Relaxed point defects in ZnSc2O4 (Fd-3m)

Each is one defect in a periodic cell, named by the atoms that it adds and removes. Nearby atoms may have rearranged, and its site needn't be the most stable one. Unless it was free, the lattice is the bulk crystal's, which may come from another functional.

Zn in place of one O atom (O47Sc24Zn13, charge +3, atomic moments summing to 0.5 μB), loosely relaxed in r2SCAN:
84
Lattice="-8.7267 -4.3634 4.3634 -4.3634 4.3634 8.7267 -4.3634 8.7267 -4.3634" pbc="T T T"
Sc -4.357 6.536 -2.146
O -6.448 6.661 -2.089
O -4.427 6.676 -0.067
O -6.437 8.692 -0.073
Sc -2.248 2.269 -0.023
O -10.885 4.339 0.039
Sc -8.695 4.422 -0.004
Sc -6.52 6.572 -0.004
O -4.305 2.118 0.089
O -6.628 4.472 0.102
O -8.637 6.517 0.142
Zn -12.814 4.869 0.269
Zn -7.613 1.112 1.069
Zn -7.608 9.873 1.078
O -4.261 0.082 2.109
O -2.251 2.133 2.103
O -10.967 2.18 2.121
O -8.779 4.523 2.142
Zn -11.007 4.978 2.086
O -6.552 6.498 2.132
Sc -10.886 0.05 2.199
Sc -2.198 0.045 2.203
Sc -4.35 2.19 2.195
O -13.052 4.337 2.202
Sc -6.524 4.364 2.195
Sc -8.527 6.651 2.237
O -8.787 -0.019 2.256
O -6.475 2.279 2.256
O -4.457 4.301 2.28
O -8.796 8.69 2.268
Zn -5.446 -1.092 3.281
Zn -5.394 7.683 3.298
Zn -9.716 3.133 3.367
O -8.879 -2.067 4.208
O -10.831 -0.019 4.297
Sc -6.531 2.173 4.334
O -4.437 2.276 4.303
O -6.474 4.286 4.295
O -10.944 4.52 4.303
O -8.794 6.682 4.296
O -10.817 8.688 4.291
Sc -8.698 -0.032 4.388
Sc -13.09 4.422 4.392
Sc -4.364 4.373 4.383
Sc -8.704 8.788 4.382
O -6.605 8.836 4.439
O -8.637 10.911 4.449
O -6.591 0.049 4.488
O -8.61 2.064 4.476
O -12.948 6.516 4.457
Sc -10.854 6.649 4.56
Zn -12.022 1.107 5.47
Zn -7.623 5.464 5.463
Zn -12.005 9.876 5.479
O -8.598 0.049 6.495
O -6.628 2.098 6.46
O -12.985 4.477 6.459
O -10.96 6.494 6.535
O -8.648 8.835 6.482
Sc -6.519 0.108 6.567
Sc -8.756 2.172 6.555
O -10.834 2.276 6.605
O -8.79 4.287 6.613
Sc -10.889 4.361 6.565
O -4.277 4.479 6.572
Sc -13.096 6.583 6.576
O -15.181 6.658 6.638
O -6.496 6.678 6.593
O -13.159 8.699 6.649
Zn -9.8 -1.091 7.642
Zn -5.515 3.207 7.571
Zn -9.793 7.681 7.692
O -8.779 2.279 8.65
O -10.805 4.305 8.632
Sc -10.886 2.193 8.731
Sc -8.7 4.377 8.725
Sc -15.231 6.536 8.729
O -13.153 6.676 8.666
O -10.978 0.084 8.824
O -12.994 2.117 8.782
O -6.511 4.477 8.807
O -10.985 2.131 10.83
Sc -13.113 2.271 10.839
Sc -10.88 0.041 10.887

Sc in place of one O atom (O47Sc25Zn12, charge +1), loosely relaxed in r2SCAN:
84
Lattice="-8.7267 -4.3634 4.3634 -4.3634 4.3634 8.7267 -4.3634 8.7267 -4.3634" pbc="T T T"
Sc -4.445 6.443 -2.177
Sc -6.532 8.723 -2.188
O -6.508 6.597 -2.104
O -10.768 4.187 -0.082
Sc -8.676 4.318 -0.072
O -4.472 6.575 -0.054
O -6.5 8.627 -0.071
Sc -2.197 2.214 -0.003
Sc -6.568 6.524 0.003
O -4.294 2.107 0.091
O -6.615 4.408 0.096
O -8.668 6.435 0.068
Zn -7.617 1.089 1.062
Zn -7.626 9.818 1.069
Zn -11.885 6.663 1.226
Sc -11.149 4.382 1.938
O -4.282 0.08 2.11
O -2.246 2.116 2.111
O -10.991 2.207 2.097
O -8.835 4.433 2.091
O -6.634 6.446 2.12
Sc -10.907 0.009 2.182
O -8.803 -0.01 2.239
Sc -4.347 2.185 2.185
Sc -6.556 4.344 2.195
Sc -8.689 6.584 2.168
O -6.483 2.248 2.283
O -13.171 4.188 2.321
O -4.471 4.292 2.266
O -8.775 8.656 2.265
Zn -5.43 -1.097 3.265
Zn -5.43 7.596 3.268
Zn -9.609 3.167 3.481
O -8.866 -1.964 4.224
O -10.849 -0.009 4.286
Sc -8.765 0.085 4.322
O -4.413 2.261 4.293
O -6.48 4.274 4.287
O -10.998 4.434 4.252
O -8.806 6.576 4.283
O -10.825 8.656 4.314
Sc -6.47 2.178 4.381
Sc -13.162 4.319 4.413
Sc -4.361 4.38 4.369
O -13.022 6.435 4.422
Sc -10.921 6.585 4.398
Sc -8.692 8.655 4.398
O -6.597 8.74 4.433
O -8.65 10.781 4.438
O -6.611 0.036 4.504
O -8.552 2.104 4.537
Zn -12.027 1.09 5.473
Zn -7.619 5.455 5.47
Zn -12.021 9.818 5.464
O -8.585 0.034 6.478
O -6.579 2.188 6.51
Sc -10.894 4.346 6.532
O -12.993 4.408 6.474
O -4.277 4.465 6.477
O -10.968 6.447 6.453
Sc -13.086 6.523 6.52
O -8.656 8.741 6.493
Sc -6.452 0.199 6.635
O -10.806 2.249 6.606
Sc -8.708 2.178 6.619
O -8.802 4.274 6.609
O -15.193 6.597 6.58
O -6.476 6.646 6.613
O -13.16 8.626 6.59
Sc -15.277 8.724 6.557
Zn -9.826 -1.096 7.661
Zn -5.381 3.335 7.706
Zn -9.821 7.596 7.66
O -10.823 4.293 8.617
Sc -15.265 6.442 8.643
O -13.143 6.574 8.616
Sc -10.905 2.186 8.742
O -8.796 2.261 8.676
Sc -8.719 4.38 8.729
O -10.98 0.081 8.807
O -12.999 2.107 8.795
O -6.61 4.465 8.811
O -10.978 2.116 10.843
Sc -13.093 2.213 10.893

Sc in place of one O atom (O47Sc25Zn12, charge +3), loosely relaxed in r2SCAN:
84
Lattice="-8.7267 -4.3634 4.3634 -4.3634 4.3634 8.7267 -4.3634 8.7267 -4.3634" pbc="T T T"
Sc -4.508 6.375 -2.233
Sc -6.502 8.734 -2.214
O -6.538 6.603 -2.143
Sc -8.687 4.285 -0.061
Sc -6.582 6.519 -0.057
O -4.492 6.556 -0.098
O -6.484 8.623 -0.099
Sc -2.167 2.235 0.03
O -10.791 4.132 0.013
O -4.273 2.107 0.081
O -6.628 4.4 0.064
O -8.679 6.425 0.055
Zn -7.646 9.811 1.028
Zn -7.639 1.109 1.073
Zn -11.865 6.49 1.297
O -11.114 2.098 1.973
O -4.251 0.081 2.089
O -2.225 2.108 2.123
Sc -10.988 4.083 2.092
Sc -6.481 4.348 2.136
O -8.82 4.455 2.13
O -6.643 6.453 2.073
Sc -8.653 6.597 2.105
Sc -10.902 0.019 2.185
O -8.81 -0.02 2.243
Sc -4.333 2.178 2.188
O -8.81 8.623 2.243
O -6.464 2.264 2.254
O -13.071 4.138 2.287
O -4.45 4.299 2.273
Zn -5.428 -1.066 3.254
Zn -5.43 7.578 3.267
Zn -9.018 3.958 4.082
O -8.866 6.492 4.22
O -8.807 -1.976 4.289
O -10.844 -0.018 4.277
Sc -8.759 0.12 4.323
Sc -6.495 2.172 4.348
O -4.433 2.276 4.288
O -6.573 4.308 4.259
O -10.963 4.454 4.263
O -10.845 8.625 4.276
Sc -13.153 4.282 4.396
Sc -4.366 4.385 4.389
O -13.032 6.423 4.408
Sc -10.98 6.599 4.429
Sc -8.72 8.613 4.372
O -6.64 8.686 4.419
O -8.702 10.712 4.384
O -6.606 0.073 4.481
O -8.582 2.155 4.508
Zn -12.016 1.106 5.448
Zn -12.061 9.808 5.443
Zn -7.534 5.552 5.553
O -11.016 6.451 6.442
O -8.606 0.062 6.479
O -6.603 2.192 6.487
O -8.83 4.304 6.513
O -13.023 4.399 6.455
O -4.294 4.475 6.49
Sc -13.145 6.518 6.505
O -15.23 6.604 6.549
O -8.67 8.686 6.45
Sc -6.489 0.214 6.594
Sc -8.742 2.166 6.595
O -10.836 2.262 6.625
Sc -10.952 4.347 6.611
O -13.188 8.622 6.607
O -6.435 6.662 6.655
Zn -9.842 -1.064 7.667
Zn -5.409 3.315 7.682
Zn -9.822 7.574 7.659
O -10.817 4.299 8.639
Sc -15.318 6.375 8.579
O -13.182 6.557 8.594
O -8.801 2.272 8.656
Sc -8.7 4.382 8.723
O -11 0.083 8.838
O -13.009 2.111 8.818
Sc -10.902 2.178 8.758
O -6.6 4.475 8.797
O -10.967 2.108 10.864
Sc -13.058 2.231 10.929
Sc -10.942 0.008 10.952

Sc in place of one O atom (O47Sc25Zn12, charge +5), loosely relaxed in r2SCAN:
84
Lattice="-8.7267 -4.3634 4.3634 -4.3634 4.3634 8.7267 -4.3634 8.7267 -4.3634" pbc="T T T"
Sc -6.546 8.718 -2.171
Sc -4.373 6.5 -2.081
O -6.49 6.604 -2.037
O -10.87 4.483 -0.098
Sc -2.213 2.183 -0.006
Sc -8.682 4.342 0.049
Sc -6.485 6.537 0.028
O -4.453 6.643 -0.01
O -6.618 8.651 -0.029
O -4.257 2.091 0.066
O -6.639 4.462 0.1
O -8.815 6.566 0.219
Zn -12.719 4.723 0.594
Zn -7.619 1.036 1.129
Zn -7.556 9.886 1.278
O -4.241 0.112 2.093
O -2.218 2.101 2.085
Sc -4.332 2.208 2.129
Sc -10.906 0.013 2.216
O -10.993 2.124 2.163
Sc -6.524 4.316 2.18
O -8.666 4.519 2.153
O -6.545 6.468 2.157
O -8.802 -0.124 2.28
O -6.462 2.236 2.26
O -13.204 4.241 2.339
O -4.446 4.266 2.254
O -8.854 8.633 2.285
Sc -8.474 6.565 2.356
Zn -9.843 3.321 3.303
Zn -5.404 7.675 3.315
Sc -6.481 -2.114 3.995
Zn -4.568 -0.15 3.97
O -8.613 -2.166 4.229
O -10.819 -0.095 4.318
O -4.471 2.074 4.298
Sc -6.612 2.22 4.317
O -6.478 4.251 4.291
Sc -4.364 4.308 4.334
O -8.822 6.66 4.343
O -10.828 8.659 4.33
Sc -8.784 0.023 4.385
O -8.669 2.076 4.426
Sc -13.076 4.421 4.399
Sc -8.718 8.785 4.423
O -10.986 4.525 4.459
O -12.962 6.507 4.493
O -6.623 8.84 4.46
O -8.632 10.943 4.487
O -6.554 -0.09 4.555
Sc -10.874 6.605 4.658
Zn -12.008 1.083 5.484
Zn -7.654 5.409 5.491
Zn -12.049 9.85 5.527
O -6.655 2.163 6.448
O -4.293 4.387 6.446
O -8.594 0.047 6.479
Sc -8.797 2.195 6.532
O -13.027 4.458 6.494
O -8.653 8.798 6.499
O -10.853 2.244 6.624
Sc -10.936 4.325 6.599
O -8.821 4.271 6.636
Sc -13.077 6.533 6.646
O -10.974 6.472 6.606
O -6.512 6.617 6.62
Sc -6.562 0.239 6.695
O -15.164 6.602 6.727
O -13.183 8.654 6.681
Zn -9.781 -1.125 7.623
Zn -5.49 3.255 7.566
Zn -9.781 7.659 7.705
O -8.799 2.234 8.643
O -13.018 2.042 8.746
Sc -10.897 2.144 8.716
O -10.824 4.246 8.682
Sc -8.726 4.328 8.741
O -13.164 6.657 8.737
O -10.995 0.017 8.761
O -6.5 4.444 8.816
Sc -15.235 6.544 8.828
Sc -10.898 -0.117 10.778
O -11.063 2.007 10.817
Sc -13.222 2.151 10.753

Sc in place of one O atom (O47Sc25Zn12, charge -1), loosely relaxed in r2SCAN:
84
Lattice="-8.7267 -4.3634 4.3634 -4.3634 4.3634 8.7267 -4.3634 8.7267 -4.3634" pbc="T T T"
Sc -4.479 6.42 -2.215
Sc -6.516 8.737 -2.18
O -6.541 6.629 -2.085
O -10.755 4.15 -0.056
O -4.472 6.587 -0.064
O -6.488 8.658 -0.077
Sc -2.211 2.217 -0.02
Sc -8.669 4.34 -0.048
O -8.675 6.475 0.037
Sc -6.576 6.554 0.027
O -4.294 2.115 0.09
O -6.595 4.434 0.097
Zn -7.631 1.114 1.074
Zn -7.604 9.846 1.065
Zn -11.976 6.389 1.219
O -11.132 2.047 1.958
O -4.275 0.104 2.109
O -2.246 2.124 2.097
Sc -11.022 4.256 2.064
O -8.71 4.509 2.058
O -6.585 6.484 2.131
O -8.825 -0.019 2.237
Sc -4.362 2.208 2.178
Sc -6.571 4.389 2.211
Sc -8.711 6.621 2.176
Sc -10.843 8.746 2.239
O -8.736 8.716 2.196
O -6.479 2.264 2.295
O -13.155 4.147 2.331
O -4.447 4.309 2.263
Zn -5.433 -1.08 3.252
Zn -5.424 7.623 3.264
Zn -9.519 3.126 3.548
O -8.886 -1.995 4.207
O -10.851 -0.018 4.262
Sc -8.748 0.058 4.337
O -4.377 2.285 4.275
O -6.455 4.257 4.306
O -8.761 6.548 4.326
Sc -8.77 8.633 4.323
O -10.896 8.712 4.344
O -6.602 0.032 4.449
Sc -6.431 2.145 4.431
Sc -13.141 4.341 4.418
Sc -4.35 4.384 4.365
O -11.032 4.504 4.365
O -13.065 6.475 4.418
Sc -10.917 6.616 4.355
O -6.632 8.72 4.401
O -8.689 10.779 4.399
O -8.475 2.046 4.611
Zn -12.014 1.114 5.456
Zn -7.623 5.437 5.463
Zn -12.027 9.842 5.478
O -8.645 0.03 6.484
O -6.547 2.125 6.54
O -12.99 4.435 6.49
Sc -10.875 4.39 6.508
O -4.274 4.471 6.478
O -10.955 6.484 6.491
Sc -13.056 6.556 6.51
O -8.689 8.719 6.457
Sc -6.587 8.722 6.502
O -10.794 2.265 6.609
O -8.781 4.257 6.631
O -15.171 6.637 6.553
O -6.473 6.616 6.615
Sc -15.268 8.743 6.578
O -13.166 8.661 6.604
Sc -8.658 2.144 6.655
Zn -9.846 -1.075 7.661
Zn -5.409 3.309 7.681
Zn -9.827 7.621 7.661
O -10.828 4.312 8.635
Sc -15.303 6.417 8.609
O -13.152 6.587 8.617
Sc -10.914 2.211 8.726
O -8.816 2.285 8.708
Sc -8.727 4.383 8.736
O -10.98 0.107 8.819
O -13 2.116 8.797
O -6.613 4.47 8.813
O -10.992 2.127 10.841
Sc -13.106 2.216 10.883

Sc in place of one O atom (O47Sc25Zn12, charge +2, atomic moments summing to 0.7 μB), loosely relaxed in r2SCAN:
84
Lattice="-8.7267 -4.3634 4.3634 -4.3634 4.3634 8.7267 -4.3634 8.7267 -4.3634" pbc="T T T"
Sc -4.455 6.437 -2.173
Sc -6.534 8.724 -2.186
O -6.51 6.593 -2.104
O -10.764 4.17 -0.085
Sc -8.673 4.309 -0.074
O -4.478 6.571 -0.055
O -6.501 8.624 -0.068
Sc -2.194 2.215 0
Sc -6.571 6.522 -0.002
O -4.291 2.108 0.092
O -6.615 4.406 0.092
O -8.667 6.428 0.075
Zn -7.617 1.09 1.063
Zn -7.633 9.815 1.065
Zn -11.885 6.702 1.23
Sc -11.16 4.4 1.926
O -4.28 0.079 2.109
O -2.247 2.111 2.112
O -11.002 2.217 2.086
O -8.844 4.434 2.086
O -6.633 6.442 2.116
Sc -10.899 0.009 2.19
O -8.807 -0.01 2.243
Sc -4.348 2.182 2.189
Sc -6.544 4.342 2.191
Sc -8.672 6.578 2.165
O -6.484 2.251 2.283
O -13.173 4.171 2.325
O -4.471 4.29 2.266
O -8.786 8.643 2.274
Zn -5.427 -1.098 3.264
Zn -5.428 7.595 3.274
Zn -9.601 3.192 3.488
O -8.865 -1.962 4.226
O -11.002 4.435 4.243
O -10.846 -0.009 4.282
Sc -8.763 0.093 4.324
O -4.418 2.261 4.296
O -6.484 4.279 4.282
O -8.816 6.58 4.272
O -10.815 8.643 4.302
Sc -6.475 2.182 4.377
Sc -13.164 4.31 4.416
Sc -4.361 4.379 4.372
O -13.014 6.428 4.423
Sc -10.924 6.579 4.415
Sc -8.687 8.651 4.402
O -6.602 8.741 4.444
O -8.645 10.772 4.444
O -6.608 0.037 4.507
O -8.555 2.107 4.534
Zn -12.026 1.09 5.473
Zn -7.617 5.455 5.471
Zn -12.024 9.815 5.456
O -8.582 0.035 6.481
O -6.58 2.206 6.508
Sc -10.898 4.343 6.544
O -12.997 4.406 6.474
O -4.275 4.468 6.479
O -10.972 6.443 6.455
Sc -13.09 6.521 6.518
O -8.645 8.742 6.488
Sc -6.454 0.231 6.633
Sc -8.712 2.182 6.613
O -10.807 2.251 6.605
O -8.807 4.279 6.605
O -15.193 6.593 6.578
O -6.474 6.65 6.615
O -13.158 8.623 6.589
Sc -15.276 8.725 6.555
Zn -9.827 -1.098 7.664
Zn -5.378 3.34 7.711
Zn -9.815 7.595 7.662
O -10.823 4.291 8.617
Sc -15.262 6.436 8.634
O -13.144 6.571 8.61
Sc -10.901 2.183 8.741
O -8.794 2.261 8.671
Sc -8.717 4.379 8.728
O -10.981 0.079 8.809
O -12.998 2.108 8.798
O -6.609 4.467 8.813
O -10.978 2.111 10.842
Sc -13.089 2.214 10.896

Sc in place of one O atom (O47Sc25Zn12, charge +4, atomic moments summing to 0.4 μB), loosely relaxed in r2SCAN:
84
Lattice="-8.7267 -4.3634 4.3634 -4.3634 4.3634 8.7267 -4.3634 8.7267 -4.3634" pbc="T T T"
Sc -6.55 8.715 -2.177
Sc -4.381 6.486 -2.081
O -6.493 6.607 -2.035
O -10.863 4.472 -0.093
Sc -2.203 2.183 -0.007
Sc -8.673 4.329 0.046
Sc -6.509 6.532 0.045
O -4.463 6.629 -0.002
O -6.62 8.654 -0.031
O -4.255 2.095 0.057
O -6.632 4.452 0.101
O -8.781 6.564 0.164
Zn -12.651 4.795 0.686
Zn -7.615 1.045 1.134
Zn -7.555 9.899 1.288
O -4.241 0.127 2.086
O -2.219 2.104 2.081
Sc -4.341 2.224 2.119
O -8.665 4.491 2.145
Sc -10.912 0.005 2.208
O -10.996 2.118 2.157
Sc -6.54 4.346 2.2
O -6.608 6.479 2.153
O -8.808 -0.115 2.277
O -6.462 2.25 2.268
O -4.448 4.28 2.261
Sc -8.608 6.559 2.337
O -8.817 8.672 2.283
O -13.218 4.224 2.357
Zn -9.848 3.314 3.295
Zn -5.436 7.658 3.306
Zn -4.557 -0.144 3.962
Sc -6.467 -2.097 4.08
O -8.627 -2.154 4.235
O -10.82 -0.088 4.314
O -4.454 2.095 4.288
Sc -6.593 2.213 4.345
O -6.466 4.257 4.303
Sc -4.352 4.313 4.341
O -10.832 8.67 4.343
Sc -8.786 0.045 4.378
O -8.661 2.091 4.431
Sc -13.099 4.396 4.421
O -8.805 6.654 4.354
Sc -8.728 8.774 4.417
O -6.552 -0.049 4.501
O -11.005 4.485 4.459
O -12.992 6.485 4.488
Sc -10.895 6.576 4.513
O -6.624 8.841 4.462
O -8.63 10.934 4.494
Zn -12 1.089 5.496
Zn -7.652 5.417 5.49
Zn -12.034 9.843 5.526
Sc -15.253 8.632 6.433
O -8.621 0.054 6.47
O -6.637 2.111 6.458
Sc -8.765 2.183 6.549
O -13.027 4.45 6.508
O -4.288 4.387 6.451
O -10.967 6.472 6.529
O -8.655 8.79 6.503
O -10.838 2.246 6.637
Sc -10.921 4.337 6.583
O -8.809 4.268 6.638
Sc -13.057 6.538 6.625
O -6.502 6.616 6.623
Sc -6.567 0.113 6.681
O -15.151 6.617 6.722
O -13.172 8.651 6.68
Zn -9.785 -1.127 7.622
Zn -5.482 3.237 7.573
Zn -9.802 7.634 7.677
Sc -10.893 2.165 8.734
O -8.796 2.24 8.658
O -10.82 4.262 8.679
Sc -8.721 4.334 8.737
O -13.158 6.65 8.727
O -10.984 0.033 8.771
O -13.016 2.052 8.757
O -6.515 4.444 8.813
Sc -15.24 6.542 8.816
Sc -13.204 2.153 10.773
O -11.061 2.017 10.856

Sc in place of one Zn atom (O48Sc25Zn11, charge +1), loosely relaxed in r2SCAN:
84
Lattice="-8.7267 -4.3634 4.3634 -4.3634 4.3634 8.7267 -4.3634 8.7267 -4.3634" pbc="T T T"
Sc -4.37 6.509 -2.173
O -6.471 6.619 -2.106
O -10.831 4.287 -0.077
O -4.44 6.616 -0.075
O -6.471 8.65 -0.075
Sc -2.216 2.19 -0.012
Sc -8.689 4.353 -0.012
Sc -6.545 6.545 -0.001
O -4.293 2.108 0.072
O -6.612 4.436 0.074
O -8.659 6.466 0.082
Zn -7.625 1.091 1.087
Sc -12.001 5.452 1.084
Zn -7.636 9.821 1.086
O -4.294 0.072 2.108
O -10.986 2.118 2.101
O -2.245 2.104 2.1
O -8.658 4.445 2.1
O -6.617 6.471 2.107
Sc -10.904 0.003 2.182
Sc -2.217 -0.007 2.188
Sc -4.359 2.183 2.18
Sc -6.542 4.359 2.184
Sc -8.696 6.555 2.194
O -8.801 -0.069 2.252
O -6.467 2.255 2.258
O -13.165 4.288 2.254
O -4.438 4.285 2.258
O -10.836 6.619 2.251
O -8.799 8.656 2.256
Zn -5.452 -1.089 3.265
Zn -9.807 3.269 3.278
Zn -5.451 7.634 3.269
O -8.802 -2.105 4.285
O -10.836 -0.071 4.286
O -4.437 2.257 4.286
O -6.469 4.285 4.287
O -8.796 6.621 4.293
O -10.83 8.656 4.288
Sc -8.736 0.034 4.353
O -6.625 0.063 4.442
O -8.649 2.11 4.438
Sc -6.541 2.178 4.362
Sc -13.096 4.351 4.395
O -10.986 4.444 4.428
Sc -4.366 4.363 4.363
O -13.006 6.463 4.429
Sc -10.895 6.556 4.393
Sc -8.726 8.727 4.359
O -6.618 8.795 4.436
O -8.646 10.843 4.441
Zn -12.001 1.089 5.46
Zn -7.631 5.447 5.455
Zn -11.999 9.82 5.451
O -8.645 0.063 6.463
O -6.614 2.114 6.473
Sc -8.724 2.18 6.547
O -13.014 4.437 6.472
Sc -10.904 4.356 6.544
O -4.278 4.447 6.477
Sc -13.09 6.544 6.543
O -10.981 6.469 6.471
O -8.65 8.795 6.468
Sc -6.535 0.034 6.551
O -10.829 2.253 6.617
O -8.799 4.286 6.62
O -15.194 6.618 6.617
O -6.469 6.624 6.616
O -13.16 8.65 6.616
Zn -9.822 -1.087 7.639
Zn -5.455 3.278 7.629
Zn -9.817 7.634 7.635
O -8.8 2.256 8.65
O -10.829 4.288 8.648
O -13.162 6.618 8.648
Sc -10.905 2.186 8.721
Sc -8.726 4.362 8.725
Sc -15.262 6.511 8.717
O -10.982 0.074 8.796
O -13.014 2.108 8.794
O -6.61 4.446 8.806
O -10.987 2.101 10.837
Sc -10.897 -0.008 10.872
Sc -13.096 2.194 10.87

Zn in place of one Sc atom (O104Sc51Zn27, charge -1), relaxed in r2SCAN:
182
Lattice="13.0901 4.3634 0 4.3634 0 13.0901 0 -13.0901 4.3634" pbc="T T T"
Zn 9.821 1.089 1.094
O 2.11 -2.255 2.104
O 10.834 -2.256 2.11
O 4.448 0.087 2.112
O 13.165 0.073 2.1
Sc 2.181 -4.364 2.175
Sc 8.727 -2.185 2.182
Sc 6.545 0 2.18
Sc 13.092 2.18 2.174
O 4.289 -4.434 2.25
O 6.621 -2.11 2.255
O 8.658 -0.08 2.255
O 10.986 2.258 2.255
Zn 7.628 -5.455 3.277
Zn 3.281 -1.076 3.266
Zn 12 -1.089 3.272
O 6.623 -8.799 4.28
O 4.287 -6.462 4.278
O 13.024 -6.473 4.298
O 2.253 -4.433 4.28
O 10.99 -4.438 4.294
O 8.655 -2.109 4.289
O 6.628 -0.079 4.287
O 13.02 2.261 4.282
Sc 6.544 -10.906 4.364
Sc 8.725 -8.723 4.363
O 10.836 -8.652 4.435
O 8.807 -6.616 4.435
Sc 2.182 -6.546 4.362
Sc 10.914 -6.543 4.368
Sc 4.362 -4.36 4.36
Sc 13.111 -4.372 4.383
O 6.47 -4.285 4.435
O 4.439 -2.251 4.436
O 13.163 -2.256 4.437
Sc 6.546 -2.178 4.365
Sc 8.73 0.002 4.361
O 2.119 0.083 4.443
O 10.839 0.077 4.438
O 8.811 2.103 4.437
Sc 10.915 2.19 4.366
O 4.447 -10.974 4.45
O 2.115 -8.643 4.45
Zn 14.175 1.09 5.447
Zn 1.121 -11.969 5.482
Zn 5.448 -7.634 5.457
Zn 9.821 -3.273 5.454
Zn 5.451 1.09 5.453
O 6.499 -10.989 6.463
O 8.81 -8.651 6.464
Sc 10.912 -8.723 6.545
O 2.101 -6.591 6.464
O 10.84 -6.617 6.473
Sc 8.728 -6.545 6.55
Sc 6.542 -4.365 6.549
O 4.435 -4.284 6.463
O 13.176 -4.281 6.478
O 6.471 -2.254 6.471
Sc 4.361 -2.183 6.547
Sc 13.092 -2.184 6.547
Sc 2.184 0.002 6.543
Sc 10.907 0.001 6.545
O 8.803 0.07 6.47
O 10.835 2.108 6.472
Sc 4.402 -10.852 6.6
O 2.282 -10.81 6.643
O 4.306 -8.783 6.589
O 13.024 -8.798 6.611
Sc 2.237 -8.69 6.599
O 6.626 -6.464 6.593
O 8.652 -4.435 6.622
O 2.252 -2.11 6.619
O 10.981 -2.106 6.617
O 4.29 -0.081 6.629
O 13.011 -0.07 6.619
Zn 7.632 -9.814 7.639
Zn 3.272 -5.454 7.645
Zn 12.019 -5.457 7.639
Zn 7.636 -1.091 7.64
O 10.992 -8.797 8.65
O 8.639 -6.479 8.646
O 6.61 -4.45 8.647
O 4.308 -10.865 8.67
O 2.225 -8.787 8.668
Zn 4.355 -8.727 8.735
Sc 13.114 -8.71 8.712
Sc 6.489 -6.601 8.691
Sc 8.705 -4.384 8.738
Sc 10.9 -2.192 8.721
O 4.286 -2.113 8.656
O 13.004 -2.103 8.652
O 10.975 -0.077 8.652
Sc 4.363 -0.004 8.732
Sc 13.084 -0.002 8.729
Sc 15.268 2.18 8.726
Sc 2.238 -10.858 8.763
O 6.5 -8.67 8.785
O 4.418 -6.588 8.787
O 13.179 -6.615 8.806
O 10.827 -4.296 8.799
O 8.795 -2.262 8.804
O 6.473 0.07 8.809
O 15.185 0.079 8.804
O 13.159 2.11 8.801
Zn 9.8 -7.647 9.811
Zn 5.451 -3.294 9.821
Zn 14.181 -3.282 9.809
Zn 9.816 1.093 9.819
O 13.164 -8.656 10.828
O 6.446 -6.642 10.811
O 8.794 -4.291 10.838
O 10.83 -2.261 10.832
O 4.439 0.074 10.839
O 13.157 0.078 10.835
O 15.195 2.109 10.835
Sc 8.723 -10.906 10.906
Sc 6.49 -8.762 10.855
O 4.42 -8.669 10.868
Sc 4.327 -6.599 10.856
O 15.191 -6.625 10.862
Sc 13.089 -6.547 10.903
Sc 10.904 -4.371 10.903
Sc 8.725 -2.18 10.912
Sc 6.548 0.003 10.915
Sc 15.271 -0.002 10.908
Sc 13.089 2.184 10.909
O 6.624 -10.861 10.991
O 8.64 -8.81 10.975
O 10.976 -6.477 10.978
O 4.279 -4.45 10.977
O 13.006 -4.441 10.988
O 6.617 -2.108 10.983
O 15.317 -2.104 10.988
O 8.653 -0.073 10.989
O 10.982 2.257 10.98
Zn 3.28 -9.815 12.004
Zn 11.996 -9.812 11.996
Zn 7.61 -5.475 11.971
Zn 11.998 -1.099 11.993
Zn 16.364 3.274 12.001
O 8.654 -10.832 13.016
O 6.611 -8.809 13.004
O 15.344 -8.803 13.021
O 4.281 -6.479 13.006
O 13.007 -6.476 13.018
O 10.979 -4.44 13.014
O 8.652 -2.1 13.018
O 6.617 -0.07 13.023
O 15.346 -0.075 13.017
O 13.021 2.257 13.013
Sc 6.545 -10.906 13.093
Sc 8.704 -8.717 13.071
Sc 10.9 -6.548 13.083
Sc 4.372 -4.384 13.07
Sc 13.09 -4.369 13.092
Sc 6.545 -2.18 13.089
Sc 15.274 -2.186 13.088
Sc 8.719 0.02 13.109
O 4.44 -10.991 13.177
O 10.825 -8.652 13.159
O 8.792 -6.615 13.155
O 6.474 -4.291 13.156
O 15.191 -4.292 13.175
O 4.438 -2.263 13.158
O 13.159 -2.26 13.167
O 10.835 0.072 13.161
Zn 5.452 -7.641 14.167
Zn 14.18 -7.632 14.185
Zn 9.819 -3.27 14.173
O 6.478 -10.98 15.206
O 8.795 -8.649 15.19
O 10.829 -6.617 15.192
O 13.165 -4.293 15.202
Sc 4.371 -10.905 15.278
O 13.012 -8.798 15.343
Sc 10.899 -8.727 15.267
O 6.614 -6.47 15.34
Sc 8.72 -6.544 15.265
Sc 15.278 -4.361 15.279
O 4.294 -8.801 15.353
O 15.351 -6.471 15.351
Zn 7.644 -9.808 16.385
